Relaxed structures from a DFT study of the 180° domain wall on (10-10) in wurtzite Al0.667Ca0.167Si0.167N

They can include metastable forms and reference structures, such as a clean host or a free molecule. Learned potentials proposed many of the starting structures, and made any amorphous part.

The alloy with the wall at one place (Al72Ca18N108Si18), relaxed in r2SCAN+rVV10:
216
Lattice="10.1348 0 0 0 9.5545 0 -0.1551 1.7583 24.7217" pbc="T T T"
N 8.014 5.211 0.772
N 7.748 9.072 0.847
Ca 0.032 8.664 0.858
N 2.735 8.764 0.943
N 7.834 2.239 1.023
N 2.857 2.268 1.034
Al 4.736 2.324 0.987
Al 9.9 2.314 0.974
Al 9.911 5.416 1.027
Al 4.651 5.582 1.036
Al 4.705 8.662 1.003
N 2.791 5.456 1.203
Si 2.313 0.761 1.779
Si 7.185 0.79 1.79
N 0.655 0.967 1.798
N 5.358 3.926 1.785
Al 7.236 3.86 1.797
Ca 7.398 7.095 1.826
N 5.374 0.735 1.922
N 0.274 3.858 1.878
Al 2.194 3.883 1.942
N 5.141 7.148 1.926
Al 2.211 6.968 2.029
N 0.304 6.845 2.082
N 3.063 0.483 3.391
Si 4.79 0.692 3.626
N 7.482 0.806 3.578
N 2.887 3.98 3.635
Al 4.717 3.958 3.616
Ca 9.734 0.531 3.673
N 7.715 3.85 3.696
Al 9.745 3.872 3.742
Al 4.683 7.036 3.691
N 2.827 7.023 3.807
Al 9.9 6.974 3.879
N 7.991 7.135 4.021
N 5.315 2.246 4.455
Si 7.244 2.31 4.532
N 5.306 8.729 4.539
Al 2.225 5.38 4.648
N 5.366 5.505 4.559
Al 7.238 5.518 4.647
Al 2.334 8.63 4.562
Al 7.212 8.7 4.595
Ca 2.097 2.19 4.675
N 10.01 2.383 4.651
N 0.269 5.393 4.692
N 0.525 8.393 4.858
N 3.113 8.969 6.235
N 7.474 2.25 6.333
Si 4.784 8.715 6.295
Al 4.725 2.361 6.39
N 2.938 5.306 6.371
N 7.772 5.407 6.426
Al 4.746 5.522 6.389
N 7.858 8.935 6.359
Al 9.678 5.469 6.454
Al 9.767 8.685 6.458
N 2.934 2.298 6.775
Ca 9.753 2.318 6.816
N 5.444 0.637 6.911
Ca 1.925 7.189 7.076
Si 7.133 0.716 7.188
N 5.365 7.27 7.153
N 5.293 3.935 7.288
Al 7.139 3.915 7.279
Al 7.682 7.148 7.299
Al 2.324 0.691 7.387
Al 2.267 3.914 7.419
N 9.635 7.103 7.416
N 0.527 9.9 7.421
N 0.432 4.293 7.45
N 7.386 0.649 9.001
Ca 4.963 0.699 9.088
Al 5.462 7.192 9.127
Al 0.411 0.656 9.21
N 7.327 3.908 9.158
Al 0.303 4.007 9.236
Al 5.41 3.985 9.202
Al 0.07 7.143 9.244
N 7.377 7.317 9.22
N 1.84 7.497 9.24
N 2.439 0.807 9.334
N 2.183 3.693 9.342
N 9.745 2.29 9.622
Al 7.933 2.319 9.914
N 5.233 5.611 10.008
Ca 2.902 5.722 10.014
Si 7.894 8.784 10.009
Si 2.896 2.358 10.112
N 4.64 2.585 10.129
Al 7.764 5.561 10.091
N 9.679 5.539 10.157
N 4.579 8.409 10.209
Al 2.732 8.696 10.212
N 9.631 8.793 10.198
N 2.419 2.105 11.732
N 7.371 2.337 11.8
Ca 0.165 2.383 11.828
Al 5.38 2.47 11.846
N 7.227 8.707 11.799
Al 5.411 5.641 11.892
Al 5.232 8.685 11.897
Al 0.192 5.664 11.958
N 7.333 5.768 12.02
N 1.979 5.885 11.984
Al 0.223 8.741 11.995
N 2.177 8.863 12.103
N 5.018 4.043 12.623
Al 7.884 4.032 12.841
Si 7.858 7.24 12.79
N 4.668 10.326 12.813
Al 7.844 10.331 12.77
Si 2.803 10.392 12.774
Ca 2.737 4.039 12.881
Al 2.726 7.179 12.93
N 4.696 7.2 12.863
N 9.592 7.243 12.86
N 9.633 10.113 12.943
N 9.768 4.216 12.964
N 2.072 1.112 14.356
N 7.514 3.936 14.644
Al 5.269 7.246 14.639
N 7.279 7.339 14.562
N 7.254 10.34 14.616
Al 0.193 10.39 14.594
Al 5.312 10.38 14.64
Al 0.145 4.07 14.749
N 1.916 7.015 14.672
Al 0.082 7.181 14.678
Ca 5.281 4.045 14.788
N 2.045 4.115 15.072
N 4.283 5.924 15.387
N 9.772 2.333 15.536
Al 7.906 2.388 15.542
Si 7.759 8.887 15.507
Al 2.679 2.434 15.619
Al 7.896 5.482 15.581
Si 2.62 5.678 15.587
N 9.725 5.696 15.644
Ca 2.789 8.839 15.603
N 5.054 8.829 15.603
N 4.538 2.117 15.689
N 9.558 8.787 15.659
N 7.134 5.34 17.203
Al 0.185 2.396 17.319
Si 5.25 8.904 17.333
N 7.112 9.102 17.253
N 2.062 2.322 17.414
Al 5.237 2.275 17.399
N 7.213 2.289 17.409
Al 0.277 5.574 17.386
N 2.234 5.636 17.399
Ca 4.958 5.603 17.474
Al 0.145 8.784 17.483
N 1.932 8.911 17.633
N 9.653 3.976 17.966
N 4.453 7.648 18.089
Al 7.793 3.959 18.173
Al 2.735 3.868 18.317
Ca 7.784 7.142 18.271
Al 2.597 7.337 18.338
N 4.706 10.28 18.333
Si 7.783 10.445 18.272
N 9.541 10.376 18.315
N 4.587 3.619 18.391
Al 2.71 10.395 18.363
N -0.085 7.139 18.467
N 2.226 3.927 20.073
Al 5.195 3.885 20.116
Ca 0.051 4.043 20.088
Al 0.19 10.37 20.113
N 2.107 10.454 20.141
N 7.214 10.453 20.062
N 7.338 3.923 20.169
Si 0.292 7.239 20.186
Ca 5.089 7.3 20.179
Al 5.231 10.408 20.205
N 2.121 7.249 20.263
N 7.265 7.241 20.392
N 4.538 5.361 20.882
N 9.783 8.743 20.916
Si 7.817 2.415 21.012
Al 2.751 2.454 21.047
Al 2.72 5.446 21.01
N 9.518 2.188 21.091
N 4.676 2.37 21.099
Al 7.877 5.716 21.113
N 9.763 5.953 21.129
Al 7.85 8.77 21.096
Al 2.706 8.95 21.133
N 4.628 9.09 21.414
N 7.183 2.469 22.7
Al 0.18 2.383 22.831
N 2.052 5.318 22.765
Al 0.174 8.889 22.766
N 1.976 9.117 22.783
N 2.094 2.424 22.863
Al 5.257 2.413 22.88
Al 0.207 5.574 22.871
Ca 5.247 5.665 22.937
N 7.53 5.677 22.974
N 7.182 8.764 23.008
Si 5.273 8.896 23.047
N 9.571 10.38 23.454
Al 2.74 10.462 23.725
Al 7.783 10.499 23.744
Al 2.737 3.931 23.765
Al 7.853 4.004 23.777
N 9.731 3.974 23.759
Si 7.975 7.149 23.789
Ca 2.491 7.243 23.752
N 9.798 7.291 23.752
N 4.755 10.4 23.831
N 4.632 3.766 23.917
N 4.766 7.59 23.952

The alloy with the wall at one place (Al72Ca18N108Si18), relaxed in r2SCAN+rVV10:
216
Lattice="10.1348 0 0 0 9.5545 0 -0.1551 1.7583 24.7217" pbc="T T T"
N 8.006 5.198 0.763
Ca 0.02 8.643 0.862
N 2.724 8.748 0.927
N 7.742 9.058 0.851
N 7.827 2.226 1.017
N 2.848 2.256 1.029
Al 4.727 2.314 0.986
Al 9.896 2.304 0.964
Al 9.902 5.404 1.017
Al 4.642 5.576 1.032
Al 4.694 8.649 1.001
N 2.78 5.449 1.178
Si 2.302 0.741 1.762
Si 7.172 0.779 1.787
N 0.644 0.952 1.783
Al 7.227 3.846 1.793
N 5.349 3.917 1.782
Ca 7.381 7.078 1.824
N 5.361 0.722 1.92
N 0.262 3.847 1.868
Al 2.182 3.88 1.921
N 5.124 7.139 1.932
Al 2.196 6.952 2.017
N 0.288 6.822 2.084
N 3.045 0.445 3.37
Si 4.762 0.664 3.619
N 7.453 0.796 3.585
N 2.873 3.997 3.612
Al 4.698 3.955 3.608
Ca 9.709 0.53 3.656
N 7.689 3.819 3.703
Al 9.727 3.86 3.728
Al 4.659 7.023 3.695
N 2.801 7.007 3.793
Al 9.867 6.952 3.876
N 7.958 7.113 4.024
N 5.269 2.226 4.457
Si 7.17 2.29 4.542
N 5.273 8.719 4.548
Ca 2.113 2.182 4.599
N 10.05 2.378 4.618
Al 2.194 5.379 4.639
N 5.346 5.488 4.562
Al 2.289 8.598 4.556
Al 7.177 8.685 4.598
N 0.234 5.37 4.705
Al 7.219 5.49 4.658
N 0.476 8.381 4.834
N 3.059 8.935 6.224
N 7.429 2.228 6.336
Si 4.743 8.702 6.306
Al 4.684 2.329 6.4
N 2.899 5.303 6.355
N 7.739 5.375 6.445
Al 4.716 5.502 6.382
Al 9.686 8.647 6.422
N 7.78 8.903 6.372
Al 9.666 5.464 6.477
N 2.865 2.26 6.717
Ca 9.73 2.365 6.725
N 5.391 0.616 6.966
Si 7.09 0.7 7.235
Ca 1.917 7.166 7.186
N 5.359 7.247 7.156
Al 2.198 0.668 7.304
N 5.242 3.915 7.322
Al 7.08 3.895 7.339
Al 7.482 7.131 7.284
Al 2.259 3.897 7.407
N 9.646 7.087 7.394
N 0.391 9.922 7.356
N 0.434 4.316 7.574
N 7.473 0.65 9.017
Ca 4.544 0.698 9.068
N 7.775 3.887 9.098
Al 4.73 7.165 9.117
N 2.945 7.481 9.137
Al 0.258 10.196 9.144
N 2.848 3.65 9.223
Al 4.699 3.934 9.184
Al 9.684 4.059 9.168
Al 9.516 7.159 9.244
N 7.619 7.282 9.231
N 2.276 0.739 9.256
N 0.324 2.419 9.754
Si 2.083 2.321 9.982
Al 7.115 2.35 10.014
Ca 2.021 5.614 10.001
N 5.308 5.571 9.959
Si 7.064 8.727 10.024
N 5.308 2.472 10.077
Al 7.235 5.559 10.06
N 0.188 8.618 10.142
N 9.807 5.595 10.2
Al 2.135 8.666 10.207
N 5.39 8.558 10.263
N 2.64 2.076 11.661
Al 4.679 2.366 11.79
N 7.561 2.386 11.831
Al 4.69 5.686 11.806
N 7.729 8.731 11.803
Ca 9.784 2.534 11.912
Al 9.681 8.722 11.883
N 7.617 5.724 12.014
Al 9.588 5.651 12.049
N 2.924 5.989 11.955
Al 4.621 8.752 11.974
N 2.695 8.845 12.1
N 5.102 4.01 12.568
Al 7.017 3.967 12.726
Si 7.143 7.241 12.747
Si 2.022 10.356 12.731
Al 7.119 10.393 12.687
N 0.02 7.244 12.821
N 5.413 7.257 12.814
N 0.267 10.13 12.797
N 5.222 10.357 12.794
Ca 2.459 4.053 12.885
Al 1.982 7.171 12.876
N 0.185 4.326 13.007
N 2.136 1.141 14.439
N 7.397 3.958 14.548
N 7.383 7.35 14.612
Al 0.246 10.414 14.642
N 7.373 10.352 14.61
N 1.876 6.972 14.74
Al 0.053 7.169 14.698
Al 5.377 7.303 14.706
Al 5.377 10.429 14.676
Al 0.287 4.116 14.79
Ca 5.108 4.103 14.812
N 2.218 4.123 15.154
N 4.319 6.067 15.41
Al 7.919 2.448 15.475
N 9.791 2.395 15.511
Al 7.89 5.459 15.529
Ca 2.853 8.791 15.534
Si 7.831 8.914 15.505
Si 2.676 5.72 15.626
N 9.616 8.829 15.636
N 5.113 8.883 15.613
N 4.612 2.139 15.727
Al 2.76 2.419 15.667
N 9.719 5.673 15.665
N 7.158 5.321 17.174
N 7.166 9.116 17.249
Al 0.211 2.418 17.316
Si 5.297 8.936 17.346
N 2.086 2.333 17.431
Al 5.304 2.302 17.423
N 7.265 2.304 17.398
Al 0.307 5.594 17.397
N 2.274 5.665 17.426
Ca 5 5.624 17.497
Al 0.204 8.805 17.472
N 1.996 8.923 17.591
N 9.696 3.994 17.984
N 4.511 7.673 18.103
Al 7.832 3.967 18.166
Ca 7.812 7.135 18.24
Al 2.763 3.884 18.32
Al 2.647 7.362 18.337
N 4.75 10.304 18.342
N 9.587 10.392 18.304
Si 7.828 10.459 18.26
N 4.615 3.639 18.397
Al 2.749 10.403 18.354
N -0.056 7.17 18.456
N 2.255 3.935 20.075
Al 5.218 3.895 20.124
Ca 0.082 4.047 20.104
Al 0.218 10.381 20.109
N 2.134 10.457 20.132
N 7.245 10.463 20.055
N 7.362 3.931 20.167
Si 0.314 7.254 20.177
Ca 5.122 7.309 20.194
Al 5.261 10.417 20.207
N 2.146 7.263 20.258
N 7.297 7.249 20.367
N 4.561 5.371 20.891
N 9.804 8.755 20.909
Si 7.837 2.42 21.009
Al 2.772 2.457 21.041
Al 2.742 5.455 21.008
N 9.538 2.19 21.092
N 4.697 2.376 21.1
Al 7.896 5.723 21.099
N 9.783 5.968 21.118
Al 7.873 8.777 21.08
Al 2.725 8.959 21.126
N 4.646 9.101 21.415
N 7.194 2.469 22.697
Al 0.19 2.383 22.832
N 2.058 5.319 22.76
Al 0.182 8.894 22.761
N 1.984 9.121 22.771
N 2.103 2.425 22.855
Al 5.267 2.413 22.882
Al 0.214 5.582 22.865
Ca 5.259 5.661 22.948
N 7.54 5.679 22.959
N 7.192 8.763 23
Si 5.285 8.899 23.046
N 9.578 10.382 23.456
Ca 2.506 7.248 23.729
N 9.799 7.295 23.748
Al 2.744 10.462 23.716
Al 7.789 10.498 23.742
Al 2.74 3.931 23.758
Al 7.859 4.005 23.767
N 9.736 3.978 23.752
Si 7.977 7.15 23.781
N 4.762 10.4 23.832
N 4.634 3.762 23.918
N 4.779 7.593 23.952

The alloy with the wall at one place (Al72Ca18N108Si18), relaxed in r2SCAN+rVV10:
216
Lattice="10.1348 0 0 0 9.5545 0 -0.1551 1.7583 24.7217" pbc="T T T"
N 8.009 5.197 0.774
Ca 0.013 8.649 0.88
N 2.727 8.749 0.928
N 7.74 9.056 0.86
N 7.831 2.225 1.027
N 2.852 2.257 1.029
Al 4.731 2.315 0.982
Al 9.897 2.302 0.973
Al 9.906 5.403 1.022
Al 4.644 5.573 1.029
Al 4.699 8.649 0.994
N 2.782 5.45 1.175
Si 2.308 0.743 1.763
Si 7.176 0.78 1.795
N 0.651 0.956 1.798
Al 7.231 3.846 1.799
N 5.353 3.916 1.782
Ca 7.383 7.076 1.831
N 5.367 0.725 1.918
N 0.268 3.847 1.874
Al 2.188 3.884 1.922
N 5.128 7.139 1.925
Al 2.204 6.957 2.011
N 0.297 6.822 2.086
N 3.057 0.45 3.368
Si 4.774 0.67 3.616
N 7.462 0.804 3.59
N 2.884 4.007 3.611
Al 4.709 3.962 3.607
Ca 9.717 0.543 3.672
N 7.7 3.828 3.708
Al 9.737 3.87 3.734
Al 4.669 7.031 3.689
N 2.812 7.015 3.788
Al 9.88 6.961 3.877
N 7.972 7.123 4.027
N 5.282 2.233 4.456
Si 7.183 2.3 4.547
Al 2.305 8.608 4.55
N 5.286 8.727 4.543
Ca 2.123 2.188 4.588
N 10.062 2.391 4.63
Al 2.206 5.39 4.635
N 5.361 5.498 4.555
Al 7.19 8.693 4.6
N 0.247 5.382 4.711
Al 7.235 5.501 4.662
N 0.493 8.388 4.836
N 3.079 8.953 6.216
N 7.448 2.244 6.341
Si 4.763 8.716 6.301
Al 4.702 2.34 6.392
N 2.916 5.323 6.351
N 7.76 5.394 6.45
Al 4.734 5.517 6.372
Al 9.7 8.658 6.42
N 7.797 8.913 6.373
Al 9.685 5.485 6.485
N 2.88 2.272 6.702
Ca 9.746 2.389 6.738
N 5.417 0.627 6.965
N 5.378 7.26 7.147
Si 7.117 0.715 7.24
Ca 1.938 7.189 7.175
Al 2.206 0.682 7.292
N 5.263 3.93 7.303
Al 7.101 3.915 7.346
Al 7.503 7.146 7.291
Al 2.275 3.91 7.388
N 9.673 7.109 7.407
N 0.399 9.935 7.352
N 0.455 4.343 7.584
Ca 4.545 0.706 9.049
N 7.54 0.671 9.018
Al 0.247 0.658 9.138
N 7.795 3.924 9.114
Al 4.758 7.192 9.095
N 2.975 7.53 9.128
N 2.279 0.757 9.233
N 2.87 3.659 9.194
Al 4.718 3.947 9.153
Al 9.701 4.096 9.184
N 7.648 7.295 9.239
Al 9.541 7.191 9.261
N 0.331 2.441 9.736
Si 2.091 2.338 9.944
Ca 2.064 5.639 9.939
N 5.309 5.59 9.932
Al 7.147 2.37 10.025
N 5.339 2.481 10.027
Si 7.117 8.748 10.035
Al 7.225 5.584 10.075
N 9.865 5.638 10.209
N 5.439 8.583 10.222
N 0.201 8.662 10.195
Al 2.148 8.7 10.2
N 2.637 2.098 11.613
Al 4.711 2.403 11.734
Al 4.7 5.66 11.779
N 7.761 8.741 11.827
N 7.588 2.383 11.851
Ca 9.808 2.415 11.893
N 2.916 5.924 11.924
Al 4.658 8.775 11.903
Al 9.588 5.681 12.037
N 7.617 5.769 12.031
Al 9.763 8.721 11.972
N 2.733 8.854 12.073
N 5.205 4.012 12.508
Si 2.136 10.385 12.749
N 5.237 10.373 12.729
Al 7.103 10.403 12.715
Ca 2.237 4.045 12.838
Al 7.084 3.987 12.776
N 5.351 7.293 12.8
Si 7.087 7.256 12.795
N 0.141 7.223 12.917
Al 2.077 7.163 12.886
N -0.002 4.264 12.972
N 0.404 10.109 13.006
N 2.814 1.287 14.307
N 7.683 7.411 14.536
Al 4.657 10.49 14.507
N 7.713 3.954 14.62
Al 4.591 7.148 14.569
N 7.71 10.296 14.562
Ca 4.595 3.942 14.652
Al 9.657 4.059 14.696
N 2.691 6.944 14.684
Al 9.652 7.267 14.706
Al 9.65 10.284 14.691
N 2.41 4.135 15.083
N 5.399 5.798 15.288
N 5.183 8.849 15.44
Si 7.041 8.905 15.404
N 0.019 2.34 15.479
Al 7.205 2.381 15.539
Al 1.953 2.482 15.529
Al 7.132 5.543 15.493
Ca 2.183 8.952 15.49
N 5.389 2.124 15.648
Si 1.987 5.64 15.627
N 0.149 5.728 15.601
N 9.975 8.774 15.717
N 6.999 9.17 17.206
N 7.342 5.396 17.288
Si 5.184 8.933 17.316
N 2.048 2.296 17.408
Al 0.139 2.351 17.367
N 2.213 5.631 17.431
Ca 5.018 5.563 17.399
Al 5.331 2.287 17.451
N 7.3 2.329 17.521
Al 0.202 5.58 17.479
Al 0.206 8.757 17.528
N 2.003 8.89 17.687
N 9.713 3.943 18.021
N 4.48 7.607 18.003
Al 7.876 3.982 18.232
Ca 7.781 7.26 18.247
Al 2.741 3.859 18.278
Al 2.634 7.307 18.32
N 4.674 10.293 18.318
N 9.54 10.326 18.337
Si 7.791 10.445 18.286
N 4.596 3.617 18.38
Al 2.712 10.402 18.37
N -0.099 7.144 18.506
N 2.264 3.916 20.055
Al 5.194 3.885 20.111
Ca 0.098 4.016 20.145
Ca 5.098 7.283 20.128
Al 0.196 10.349 20.138
N 7.211 10.429 20.07
N 7.351 3.918 20.2
Si 0.299 7.226 20.206
Al 5.233 10.395 20.21
N 2.107 10.451 20.151
N 2.137 7.231 20.264
N 7.266 7.235 20.389
N 4.553 5.363 20.885
N 9.788 8.728 20.938
Al 2.762 2.446 21.044
Si 7.817 2.405 21.025
Al 2.736 5.436 21.002
N 9.515 2.161 21.107
N 4.686 2.36 21.096
Al 7.88 5.705 21.101
N 9.767 5.94 21.137
Al 7.852 8.754 21.108
Al 2.707 8.934 21.124
N 4.633 9.064 21.4
N 7.184 2.452 22.712
Al 0.181 2.364 22.846
N 2.047 5.297 22.754
Al 0.177 8.876 22.781
N 1.979 9.103 22.777
N 2.095 2.413 22.859
Al 5.26 2.401 22.88
Al 0.204 5.564 22.878
Ca 5.261 5.655 22.933
N 7.537 5.666 22.972
N 7.184 8.753 23.013
Si 5.277 8.881 23.038
N 9.575 10.364 23.476
Ca 2.508 7.225 23.724
Al 2.738 10.448 23.717
Al 2.737 3.92 23.758
Al 7.853 3.994 23.777
N 9.731 3.96 23.763
Si 7.974 7.135 23.791
N 9.797 7.278 23.759
N 4.753 10.385 23.821
Al 7.783 10.485 23.754
N 4.632 3.756 23.914
N 4.776 7.578 23.949
